Relaxed surfaces of Ni2V2O7 (P21/c)

Miller indices refer to the conventional cell with roughly a = 6.5 Å, b = 8.3 Å, c = 9.3 Å, beta = 99.9°. A slab's termination, or an adsorbate's site, needn't be the most stable one. Unless it was free, the lattice is the bulk crystal's, which may come from another functional.

A (10-1) slab with H added as an adsorbate (1 H, 16 Ni, 56 O and 16 V atoms, net moment 1 μB), relaxed in r2SCAN+U with the first 24 atoms held:
89
Lattice="8.2951 0 0 0 10.4465 0 0 0 26.9501" pbc="T T F"
O 7.528 4.479 5.842
O 1.175 2.614 6.395
O 2.937 0.308 6.666
V 8.204 3.725 7.054
O 5.286 8.797 7.206
Ni 3.393 9.037 7.321
O 7.47 7.248 7.355
V 2.079 1.544 7.466
O 2.958 7.057 7.555
O 4.72 4.826 7.716
Ni 0.985 6.788 7.657
O 7.015 2.735 7.922
O 0.725 4.921 8.065
Ni 5.095 2.92 8.308
V 6.367 8.106 8.267
O 0.908 0.846 8.411
O 3.138 2.524 8.452
V 3.95 5.991 8.574
Ni 7.29 0.914 8.735
O 5.285 0.95 8.935
O 7.187 9.347 9.133
O 5.225 7.08 9.341
O 3.087 9.507 9.259
O 1.045 7.293 9.568
O 2.981 5.206 9.736
Ni 0.932 5.272 10.03
V 4.292 0.189 10.076
O 5.125 3.465 10.234
O 7.239 5.164 10.281
Ni 3.116 3.239 10.363
V 2.005 8.48 10.355
O 1.079 3.267 10.53
O 7.551 1.177 10.678
O 3.413 1.307 10.994
O 5.224 9.624 11.059
V 6.131 4.424 11.229
Ni 7.283 9.654 11.173
O 3.111 7.716 11.29
O 1.013 9.447 11.339
Ni 5.098 7.576 11.468
V 0.155 2.303 11.566
O 7.14 7.691 11.757
O 5.203 5.619 12.036
O 1.066 5.81 12.105
O 7.225 3.423 12.338
O 3.046 3.636 12.43
O 1.157 1.534 12.697
V 8.14 6.921 12.884
Ni 3.171 1.661 12.983
O 7.331 10.185 13.1
O 5.101 1.583 13.203
V 2.149 4.834 13.238
Ni 1.002 10.024 13.29
O 3.044 10.05 13.408
O 4.894 7.933 13.469
O 0.751 8.033 13.79
O 7.213 5.947 13.922
V 6.283 0.767 14.037
Ni 5.18 6.004 14.066
O 1.042 4.124 14.225
O 3.18 5.791 14.228
Ni 7.357 3.912 14.342
V 4.01 9.065 14.381
O 5.317 4.056 14.741
O 7.265 2.01 14.872
O 2.999 2.169 15.111
O 5.18 10.166 15.201
O 1.095 10.339 15.34
O 3.052 8.272 15.562
Ni 1.057 8.363 15.718
V 4.294 3.233 15.842
Ni 3.262 6.323 16.146
O 5.263 6.63 16.084
O 7.434 8.395 16.104
V 1.882 1.155 16.206
H 6.515 4.855 16.45
O 7.382 4.409 16.517
O 1.324 6.524 16.584
Ni 7.242 2.364 16.748
O 3.563 4.414 16.732
O 5.268 2.194 16.87
V 6.252 7.72 17.033
Ni 4.857 0.213 17.082
O 0.779 2.05 17.094
O 2.965 0.48 17.277
V 0.183 5.625 17.528
O 5.353 8.932 17.776
O 7.223 6.682 18.167
O 0.907 4.857 18.691

A (10-1) slab with H added as an adsorbate (1 H, 16 Ni, 56 O and 16 V atoms, net moment 1 μB), relaxed in r2SCAN+U with the first 24 atoms held:
89
Lattice="8.2951 0 0 0 10.4465 0 0 0 26.9501" pbc="T T F"
O 7.528 4.479 5.842
O 1.175 2.614 6.395
O 2.937 0.308 6.666
V 8.204 3.725 7.054
O 5.286 8.797 7.206
Ni 3.393 9.037 7.321
O 7.47 7.248 7.355
V 2.079 1.544 7.466
O 2.958 7.057 7.555
O 4.72 4.826 7.716
Ni 0.985 6.788 7.657
O 7.015 2.735 7.922
O 0.725 4.921 8.065
Ni 5.095 2.92 8.308
V 6.367 8.106 8.267
O 0.908 0.846 8.411
O 3.138 2.524 8.452
V 3.95 5.991 8.574
Ni 7.29 0.914 8.735
O 5.285 0.95 8.935
O 7.187 9.347 9.133
O 5.225 7.08 9.341
O 3.087 9.507 9.259
O 1.045 7.293 9.568
O 2.982 5.206 9.735
Ni 0.933 5.27 10.035
V 4.293 0.187 10.074
O 5.129 3.457 10.237
O 7.244 5.157 10.288
Ni 3.119 3.24 10.369
V 1.999 8.483 10.355
O 1.078 3.262 10.54
O 7.549 1.175 10.685
O 3.421 1.306 10.997
O 5.229 9.622 11.052
V 6.134 4.417 11.235
Ni 7.281 9.647 11.16
O 3.108 7.721 11.284
O 1.001 9.448 11.344
Ni 5.1 7.565 11.456
V 0.152 2.302 11.577
O 7.137 7.699 11.744
O 5.197 5.611 12.022
O 1.072 5.804 12.103
O 7.222 3.415 12.355
O 3.058 3.614 12.433
O 1.152 1.521 12.703
V 8.14 6.921 12.874
Ni 3.185 1.651 12.978
O 7.287 10.222 13.109
O 5.183 1.502 13.155
V 2.143 4.813 13.241
Ni 1.009 10.012 13.294
O 4.889 7.919 13.439
O 3.055 10.05 13.378
O 0.738 8.038 13.779
O 7.207 5.943 13.894
V 6.294 0.75 14.09
Ni 5.168 5.988 14.07
O 1.03 4.096 14.219
O 3.163 5.773 14.218
V 4.017 9.051 14.35
Ni 7.343 3.945 14.388
O 5.289 3.995 14.699
O 7.244 1.954 14.875
O 3.027 2.126 15.068
O 5.213 10.177 15.18
O 1.093 10.329 15.315
O 3.064 8.297 15.508
Ni 1.039 8.296 15.746
V 4.298 3.196 15.841
O 5.224 6.606 16.002
O 7.422 8.383 16.068
V 1.884 1.138 16.17
Ni 3.264 6.321 16.16
O 7.338 4.386 16.459
H 6.483 4.851 16.533
O 1.398 6.563 16.608
O 3.561 4.366 16.716
Ni 7.244 2.423 16.788
O 5.293 2.143 16.866
O 0.78 2.055 17.036
V 6.249 7.666 17.01
Ni 4.854 0.144 17.128
O 2.967 0.473 17.243
V 0.275 5.54 17.595
O 5.325 8.893 17.777
O 7.094 6.634 18.085
O 0.78 4.649 18.806

A (10-1) slab with H added as an adsorbate (1 H, 16 Ni, 56 O and 16 V atoms, net moment 1 μB), relaxed in r2SCAN+U with the first 24 atoms held:
89
Lattice="8.2951 0 0 0 10.4465 0 0 0 26.9501" pbc="T T F"
O 7.528 4.479 5.842
O 1.175 2.614 6.395
O 2.937 0.308 6.666
V 8.204 3.725 7.054
O 5.286 8.797 7.206
Ni 3.393 9.037 7.321
O 7.47 7.248 7.355
V 2.079 1.544 7.466
O 2.958 7.057 7.555
O 4.72 4.826 7.716
Ni 0.985 6.788 7.657
O 7.015 2.735 7.922
O 0.725 4.921 8.065
Ni 5.095 2.92 8.308
V 6.367 8.106 8.267
O 0.908 0.846 8.411
O 3.138 2.524 8.452
V 3.95 5.991 8.574
Ni 7.29 0.914 8.735
O 5.285 0.95 8.935
O 7.187 9.347 9.133
O 5.225 7.08 9.341
O 3.087 9.507 9.259
O 1.045 7.293 9.568
O 2.984 5.203 9.735
Ni 0.935 5.268 10.035
V 4.294 0.187 10.076
O 5.134 3.459 10.237
O 7.248 5.156 10.302
Ni 3.125 3.233 10.37
V 1.999 8.484 10.352
O 1.082 3.266 10.555
O 7.548 1.181 10.686
O 3.429 1.301 11.01
O 5.228 9.621 11.052
V 6.135 4.415 11.245
Ni 7.278 9.65 11.156
O 3.107 7.722 11.282
O 1 9.452 11.337
Ni 5.098 7.563 11.452
V 0.148 2.306 11.587
O 7.131 7.699 11.738
O 5.201 5.614 12.031
O 1.087 5.808 12.094
O 7.215 3.414 12.367
O 3.095 3.6 12.423
O 1.153 1.518 12.705
V 8.145 6.919 12.857
Ni 3.18 1.647 13.002
O 7.279 10.22 13.103
O 5.168 1.516 13.217
V 2.164 4.798 13.212
Ni 1.004 10.019 13.287
O 4.86 7.915 13.436
O 3.058 10.042 13.388
O 0.733 8.048 13.76
O 7.224 5.966 13.902
V 6.294 0.731 14.111
Ni 5.177 5.999 14.079
O 1.053 4.052 14.152
O 3.173 5.727 14.24
Ni 7.379 3.962 14.438
V 3.991 9.031 14.365
O 5.371 4.075 14.728
O 7.251 1.924 14.886
O 3.03 2.086 15.11
O 5.207 10.133 15.189
O 1.075 10.31 15.31
O 2.989 8.271 15.499
Ni 0.984 8.32 15.713
V 4.399 3.156 15.786
O 5.144 6.709 15.998
Ni 3.178 6.337 16.134
O 7.374 8.388 16.066
V 1.912 1.083 16.197
O 7.609 4.275 16.419
O 1.258 6.506 16.531
Ni 7.303 2.398 16.802
O 3.505 4.443 16.829
O 5.341 2.098 16.925
V 6.206 7.668 16.999
Ni 4.898 0.157 17.131
O 0.819 1.946 17.125
O 2.996 0.37 17.244
V 0.103 5.492 17.412
H 3.635 4.38 17.785
O 5.334 8.878 17.811
O 7.107 6.578 18.062
O 0.823 4.772 18.628

A (10-1) slab with H added as an adsorbate (1 H, 16 Ni, 56 O and 16 V atoms, net moment 1 μB), relaxed in r2SCAN+U with the first 24 atoms held:
89
Lattice="8.2951 0 0 0 10.4465 0 0 0 26.9501" pbc="T T F"
O 7.528 4.479 5.842
O 1.175 2.614 6.395
O 2.937 0.308 6.666
V 8.204 3.725 7.054
O 5.286 8.797 7.206
Ni 3.393 9.037 7.321
O 7.47 7.248 7.355
V 2.079 1.544 7.466
O 2.958 7.057 7.555
O 4.72 4.826 7.716
Ni 0.985 6.788 7.657
O 7.015 2.735 7.922
O 0.725 4.921 8.065
Ni 5.095 2.92 8.308
V 6.367 8.106 8.267
O 0.908 0.846 8.411
O 3.138 2.524 8.452
V 3.95 5.991 8.574
Ni 7.29 0.914 8.735
O 5.285 0.95 8.935
O 7.187 9.347 9.133
O 5.225 7.08 9.341
O 3.087 9.507 9.259
O 1.045 7.293 9.568
O 2.985 5.203 9.736
Ni 0.936 5.268 10.035
V 4.294 0.187 10.075
O 5.135 3.459 10.237
O 7.249 5.157 10.302
Ni 3.126 3.234 10.369
V 1.998 8.485 10.352
O 1.083 3.266 10.554
O 7.548 1.182 10.686
O 3.429 1.302 11.008
O 5.228 9.621 11.052
V 6.136 4.414 11.246
Ni 7.277 9.65 11.156
O 3.106 7.723 11.283
O 0.999 9.453 11.337
Ni 5.097 7.562 11.454
V 0.148 2.307 11.586
O 7.13 7.698 11.738
O 5.204 5.613 12.035
O 1.088 5.808 12.093
O 7.218 3.414 12.367
O 3.095 3.6 12.423
O 1.153 1.519 12.704
V 8.145 6.919 12.857
Ni 3.178 1.645 12.998
O 7.276 10.223 13.102
O 5.166 1.52 13.219
V 2.165 4.799 13.21
Ni 1.002 10.019 13.286
O 4.86 7.913 13.438
O 3.057 10.042 13.389
O 0.733 8.049 13.758
O 7.227 5.966 13.904
V 6.294 0.735 14.111
Ni 5.181 5.994 14.084
O 1.056 4.055 14.153
O 3.175 5.727 14.238
Ni 7.384 3.962 14.442
V 3.993 9.032 14.365
O 5.382 4.069 14.739
O 7.258 1.924 14.885
O 3.017 2.084 15.111
O 5.21 10.135 15.187
O 1.071 10.308 15.31
O 2.99 8.275 15.499
Ni 0.981 8.321 15.71
V 4.375 3.162 15.777
O 5.145 6.704 16.002
Ni 3.175 6.344 16.132
O 7.372 8.388 16.066
V 1.905 1.078 16.202
O 7.614 4.275 16.422
O 1.255 6.508 16.523
Ni 7.293 2.399 16.801
O 3.478 4.445 16.814
O 5.335 2.102 16.912
V 6.205 7.668 17
Ni 4.901 0.162 17.125
O 0.812 1.944 17.127
O 2.996 0.372 17.243
V 0.11 5.494 17.412
H 3.505 4.353 17.774
O 5.332 8.881 17.807
O 7.114 6.58 18.064
O 0.846 4.781 18.623

A (10-1) slab with H added as an adsorbate (1 H, 16 Ni, 56 O and 16 V atoms, net moment 1 μB), relaxed in r2SCAN+U with the first 24 atoms held:
89
Lattice="8.2951 0 0 0 10.4465 0 0 0 26.9501" pbc="T T F"
O 7.528 4.479 5.842
O 1.175 2.614 6.395
O 2.937 0.308 6.666
V 8.204 3.725 7.054
O 5.286 8.797 7.206
Ni 3.393 9.037 7.321
O 7.47 7.248 7.355
V 2.079 1.544 7.466
O 2.958 7.057 7.555
O 4.72 4.826 7.716
Ni 0.985 6.788 7.657
O 7.015 2.735 7.922
O 0.725 4.921 8.065
Ni 5.095 2.92 8.308
V 6.367 8.106 8.267
O 0.908 0.846 8.411
O 3.138 2.524 8.452
V 3.95 5.991 8.574
Ni 7.29 0.914 8.735
O 5.285 0.95 8.935
O 7.187 9.347 9.133
O 5.225 7.08 9.341
O 3.087 9.507 9.259
O 1.045 7.293 9.568
O 2.989 5.199 9.736
Ni 0.943 5.256 10.027
V 4.291 0.191 10.079
O 5.137 3.455 10.239
O 7.251 5.154 10.316
V 1.996 8.49 10.348
Ni 3.129 3.226 10.376
O 1.091 3.26 10.551
O 7.553 1.182 10.687
O 3.425 1.296 11.024
O 5.223 9.618 11.051
Ni 7.276 9.657 11.151
V 6.133 4.408 11.252
O 3.095 7.728 11.291
O 1.002 9.468 11.324
Ni 5.076 7.566 11.458
V 0.158 2.303 11.588
O 7.109 7.689 11.681
O 5.199 5.61 12.041
O 1.106 5.777 12.069
O 7.22 3.41 12.366
O 3.11 3.609 12.433
O 1.167 1.53 12.708
V 8.14 6.894 12.764
Ni 3.199 1.661 13.046
O 7.29 10.205 13.096
O 5.181 1.484 13.167
V 2.181 4.797 13.228
Ni 1.016 10.028 13.29
O 4.837 7.909 13.453
O 3.07 10.033 13.465
O 0.752 8.038 13.638
O 7.258 5.975 13.877
V 6.291 0.721 14.091
Ni 5.19 5.984 14.083
O 1.051 4.061 14.152
O 3.154 5.75 14.282
Ni 7.372 3.932 14.428
V 3.98 8.997 14.43
O 5.365 4.041 14.699
O 7.242 1.91 14.876
O 3.131 2.189 15.116
O 5.251 10.093 15.192
O 1.051 10.423 15.249
Ni 1.066 7.522 15.469
O 2.966 8.18 15.542
H 0.376 9.902 15.718
V 4.41 3.211 15.87
O 5.285 6.751 15.988
O 7.692 8.307 16.059
Ni 3.369 6.227 16.258
V 1.996 1.187 16.383
O 7.613 4.277 16.412
Ni 7.336 2.396 16.815
O 3.71 4.366 16.814
O 1.471 6.214 16.809
O 5.388 2.127 16.866
V 6.407 7.665 16.968
Ni 4.994 0.16 17.13
O 3.15 0.415 17.333
O 0.781 1.954 17.267
V 0.117 5.335 17.557
O 5.611 8.914 17.762
O 7.176 6.558 18.084
O 0.574 4.501 18.813

A (10-1) slab with H added as an adsorbate (1 H, 16 Ni, 56 O and 16 V atoms, net moment 1 μB), relaxed in r2SCAN+U with the first 24 atoms held:
89
Lattice="8.2951 0 0 0 10.4465 0 0 0 26.9501" pbc="T T F"
O 7.528 4.479 5.842
O 1.175 2.614 6.395
O 2.937 0.308 6.666
V 8.204 3.725 7.054
O 5.286 8.797 7.206
Ni 3.393 9.037 7.321
O 7.47 7.248 7.355
V 2.079 1.544 7.466
O 2.958 7.057 7.555
O 4.72 4.826 7.716
Ni 0.985 6.788 7.657
O 7.015 2.735 7.922
O 0.725 4.921 8.065
Ni 5.095 2.92 8.308
V 6.367 8.106 8.267
O 0.908 0.846 8.411
O 3.138 2.524 8.452
V 3.95 5.991 8.574
Ni 7.29 0.914 8.735
O 5.285 0.95 8.935
O 7.187 9.347 9.133
O 5.225 7.08 9.341
O 3.087 9.507 9.259
O 1.045 7.293 9.568
O 2.983 5.204 9.735
Ni 0.931 5.271 10.034
V 4.295 0.185 10.074
O 5.131 3.457 10.234
O 7.243 5.158 10.294
Ni 3.122 3.235 10.366
V 1.999 8.483 10.355
O 1.078 3.265 10.553
O 7.555 1.175 10.688
O 3.422 1.299 11.001
O 5.229 9.62 11.053
V 6.131 4.416 11.238
Ni 7.281 9.647 11.161
O 3.109 7.721 11.283
O 1.003 9.447 11.346
Ni 5.097 7.564 11.46
V 0.151 2.303 11.587
O 7.129 7.699 11.745
O 5.197 5.611 12.029
O 1.075 5.814 12.089
O 7.211 3.41 12.356
O 3.095 3.608 12.413
O 1.159 1.521 12.709
V 8.139 6.92 12.868
Ni 3.194 1.654 12.986
O 7.289 10.213 13.111
O 5.182 1.499 13.167
V 2.159 4.804 13.201
Ni 1.007 10.019 13.298
O 4.866 7.919 13.448
O 3.054 10.051 13.401
O 0.728 8.048 13.777
O 7.209 5.955 13.896
V 6.292 0.737 14.096
O 1.05 4.059 14.146
Ni 5.166 5.985 14.081
O 3.159 5.762 14.207
Ni 7.358 3.942 14.402
V 3.996 9.038 14.374
O 5.3 4.017 14.717
O 7.247 1.926 14.878
O 3.062 2.134 15.098
O 5.206 10.159 15.193
O 1.084 10.334 15.338
O 3.005 8.28 15.513
Ni 0.999 8.314 15.732
V 4.333 3.225 15.871
O 5.135 6.687 16
Ni 3.178 6.297 16.127
O 7.379 8.339 16.066
V 1.923 1.125 16.186
O 7.573 4.299 16.349
O 1.291 6.522 16.579
O 3.539 4.374 16.741
Ni 7.292 2.428 16.795
O 5.322 2.162 16.888
V 6.193 7.651 17.001
Ni 4.908 0.173 17.132
O 0.849 2.036 17.104
O 3.009 0.438 17.243
V 0.077 5.49 17.366
O 5.351 8.902 17.799
O 7.072 6.54 18.061
H 1.303 3.742 18.325
O 0.913 4.576 18.641

A (10-1) slab with H added as an adsorbate (1 H, 16 Ni, 56 O and 16 V atoms, net moment 1 μB), relaxed in r2SCAN+U with the first 24 atoms held:
89
Lattice="8.2951 0 0 0 10.4465 0 0 0 26.9501" pbc="T T F"
O 7.528 4.479 5.842
O 1.175 2.614 6.395
O 2.937 0.308 6.666
V 8.204 3.725 7.054
O 5.286 8.797 7.206
Ni 3.393 9.037 7.321
O 7.47 7.248 7.355
V 2.079 1.544 7.466
O 2.958 7.057 7.555
O 4.72 4.826 7.716
Ni 0.985 6.788 7.657
O 7.015 2.735 7.922
O 0.725 4.921 8.065
Ni 5.095 2.92 8.308
V 6.367 8.106 8.267
O 0.908 0.846 8.411
O 3.138 2.524 8.452
V 3.95 5.991 8.574
Ni 7.29 0.914 8.735
O 5.285 0.95 8.935
O 7.187 9.347 9.133
O 5.225 7.08 9.341
O 3.087 9.507 9.259
O 1.045 7.293 9.568
O 2.983 5.204 9.735
Ni 0.933 5.268 10.034
V 4.294 0.188 10.076
O 5.13 3.457 10.235
O 7.244 5.155 10.293
Ni 3.122 3.234 10.371
V 2 8.483 10.352
O 1.079 3.265 10.551
O 7.553 1.177 10.687
O 3.427 1.302 11.008
O 5.229 9.621 11.052
V 6.131 4.416 11.238
Ni 7.281 9.648 11.156
O 3.106 7.723 11.285
O 1.002 9.454 11.335
Ni 5.096 7.566 11.455
V 0.15 2.305 11.585
O 7.13 7.696 11.734
O 5.196 5.616 12.024
O 1.075 5.803 12.093
O 7.212 3.413 12.358
O 3.089 3.609 12.423
O 1.159 1.524 12.707
V 8.139 6.916 12.858
Ni 3.196 1.657 13.004
O 7.292 10.208 13.106
O 5.188 1.491 13.17
V 2.153 4.799 13.218
Ni 1.014 10.021 13.282
O 4.868 7.918 13.448
O 3.066 10.041 13.392
O 0.734 8.048 13.755
O 7.209 5.962 13.894
V 6.296 0.725 14.096
Ni 5.157 5.982 14.071
O 1.039 4.058 14.161
O 3.151 5.761 14.223
Ni 7.344 3.951 14.409
V 3.999 9.034 14.374
O 5.312 4.056 14.703
O 7.236 1.926 14.883
O 3.083 2.11 15.099
O 5.214 10.147 15.195
O 1.098 10.329 15.307
O 3.004 8.272 15.515
Ni 0.991 8.331 15.698
V 4.459 3.174 15.899
O 5.156 6.67 16.016
Ni 3.187 6.318 16.136
O 7.374 8.367 16.063
V 1.97 1.111 16.152
O 7.555 4.296 16.386
O 1.243 6.488 16.464
Ni 7.367 2.408 16.792
O 3.462 4.433 16.883
O 5.403 2.096 16.959
V 6.214 7.644 17.003
Ni 4.922 0.144 17.148
O 0.903 2.033 17.064
O 3.029 0.403 17.23
H 2.663 4.142 17.356
V 0.102 5.491 17.361
O 5.344 8.861 17.809
O 7.146 6.574 18.072
O 0.91 4.713 18.493

A (10-1) slab with H added as an adsorbate (1 H, 16 Ni, 56 O and 16 V atoms, net moment 1 μB), relaxed in r2SCAN+U with the first 24 atoms held:
89
Lattice="8.2951 0 0 0 10.4465 0 0 0 26.9501" pbc="T T F"
O 7.528 4.479 5.842
O 1.175 2.614 6.395
O 2.937 0.308 6.666
V 8.204 3.725 7.054
O 5.286 8.797 7.206
Ni 3.393 9.037 7.321
O 7.47 7.248 7.355
V 2.079 1.544 7.466
O 2.958 7.057 7.555
O 4.72 4.826 7.716
Ni 0.985 6.788 7.657
O 7.015 2.735 7.922
O 0.725 4.921 8.065
Ni 5.095 2.92 8.308
V 6.367 8.106 8.267
O 0.908 0.846 8.411
O 3.138 2.524 8.452
V 3.95 5.991 8.574
Ni 7.29 0.914 8.735
O 5.285 0.95 8.935
O 7.187 9.347 9.133
O 5.225 7.08 9.341
O 3.087 9.507 9.259
O 1.045 7.293 9.568
O 2.984 5.204 9.735
Ni 0.933 5.269 10.033
V 4.294 0.188 10.076
O 5.131 3.458 10.235
O 7.244 5.158 10.292
Ni 3.123 3.235 10.369
V 2 8.484 10.352
O 1.08 3.265 10.547
O 7.553 1.178 10.687
O 3.426 1.302 11.007
O 5.229 9.62 11.052
V 6.132 4.417 11.237
Ni 7.28 9.648 11.156
O 3.106 7.724 11.286
O 1.002 9.455 11.333
Ni 5.096 7.566 11.457
V 0.153 2.305 11.583
O 7.13 7.696 11.735
O 5.197 5.615 12.027
O 1.076 5.804 12.094
O 7.215 3.415 12.354
O 3.088 3.611 12.421
O 1.162 1.525 12.703
V 8.138 6.915 12.858
Ni 3.198 1.661 13.004
O 7.291 10.21 13.106
O 5.19 1.491 13.158
V 2.155 4.801 13.219
Ni 1.013 10.024 13.28
O 4.867 7.915 13.449
O 3.067 10.042 13.389
O 0.733 8.048 13.751
O 7.208 5.958 13.895
V 6.294 0.731 14.092
Ni 5.161 5.984 14.075
O 1.04 4.06 14.161
O 3.156 5.755 14.23
Ni 7.346 3.947 14.401
V 3.999 9.037 14.371
O 5.304 4.029 14.691
O 7.245 1.93 14.869
O 3.091 2.116 15.101
O 5.212 10.149 15.189
O 1.102 10.329 15.302
O 3.004 8.276 15.514
Ni 0.989 8.338 15.693
V 4.432 3.215 15.914
O 5.153 6.665 16.018
V 1.971 1.116 16.147
Ni 3.182 6.329 16.139
O 7.371 8.366 16.053
O 7.544 4.296 16.381
O 1.234 6.49 16.448
Ni 7.353 2.403 16.782
O 5.391 2.099 16.933
O 3.432 4.449 16.912
V 6.215 7.647 16.999
Ni 4.921 0.158 17.144
O 0.894 2.033 17.053
O 3.026 0.411 17.231
V 0.101 5.491 17.349
H 2.641 4.192 17.423
O 5.35 8.866 17.802
O 7.154 6.577 18.067
O 0.93 4.714 18.471

A (10-1) slab (16 Ni, 56 O and 16 V atoms), relaxed in r2SCAN+U with the first 24 atoms held:
88
Lattice="8.2951 0 0 0 10.4465 0 0 0 26.9501" pbc="T T F"
O 7.528 4.479 5.842
O 1.175 2.614 6.395
O 2.937 0.308 6.666
V 8.204 3.725 7.054
O 5.286 8.797 7.206
Ni 3.393 9.037 7.321
O 7.47 7.248 7.355
V 2.079 1.544 7.466
O 2.958 7.057 7.555
O 4.72 4.826 7.716
Ni 0.985 6.788 7.657
O 7.015 2.735 7.922
O 0.725 4.921 8.065
Ni 5.095 2.92 8.308
V 6.367 8.106 8.267
O 0.908 0.846 8.411
O 3.138 2.524 8.452
V 3.95 5.991 8.574
Ni 7.29 0.914 8.735
O 5.285 0.95 8.935
O 7.187 9.347 9.133
O 5.225 7.08 9.341
O 3.087 9.507 9.259
O 1.045 7.293 9.568
O 2.983 5.205 9.735
Ni 0.932 5.269 10.033
V 4.294 0.186 10.075
O 5.131 3.458 10.235
O 7.243 5.157 10.295
Ni 3.122 3.236 10.367
V 1.999 8.484 10.353
O 1.079 3.264 10.551
O 7.553 1.178 10.687
O 3.423 1.301 11.003
O 5.228 9.621 11.052
V 6.132 4.415 11.24
Ni 7.279 9.649 11.159
O 3.106 7.723 11.284
O 1.001 9.452 11.338
Ni 5.096 7.564 11.458
V 0.151 2.304 11.587
O 7.128 7.699 11.74
O 5.199 5.612 12.031
O 1.074 5.808 12.087
O 7.214 3.413 12.36
O 3.089 3.609 12.416
O 1.16 1.522 12.708
V 8.137 6.916 12.861
Ni 3.193 1.656 12.989
O 7.288 10.216 13.108
O 5.183 1.499 13.163
V 2.155 4.805 13.207
Ni 1.009 10.018 13.288
O 4.865 7.92 13.445
O 3.06 10.046 13.394
O 0.735 8.043 13.759
O 7.209 5.957 13.896
V 6.29 0.737 14.094
Ni 5.166 5.986 14.081
O 1.044 4.065 14.153
O 3.157 5.763 14.21
Ni 7.356 3.953 14.416
V 3.994 9.034 14.374
O 5.306 4.017 14.714
O 7.243 1.928 14.88
O 3.066 2.137 15.103
O 5.201 10.162 15.188
O 1.101 10.319 15.313
O 3.003 8.269 15.513
Ni 0.998 8.307 15.711
V 4.34 3.228 15.873
O 5.15 6.697 15.996
O 7.38 8.377 16.037
Ni 3.193 6.299 16.137
V 1.924 1.113 16.178
O 7.561 4.301 16.384
O 1.272 6.484 16.523
O 3.565 4.393 16.728
Ni 7.306 2.434 16.79
O 5.332 2.165 16.894
V 6.21 7.678 16.981
Ni 4.898 0.184 17.126
O 0.823 1.977 17.087
O 3.004 0.422 17.239
V 0.083 5.497 17.393
O 5.352 8.913 17.78
O 7.116 6.611 18.053
O 0.758 4.743 18.606
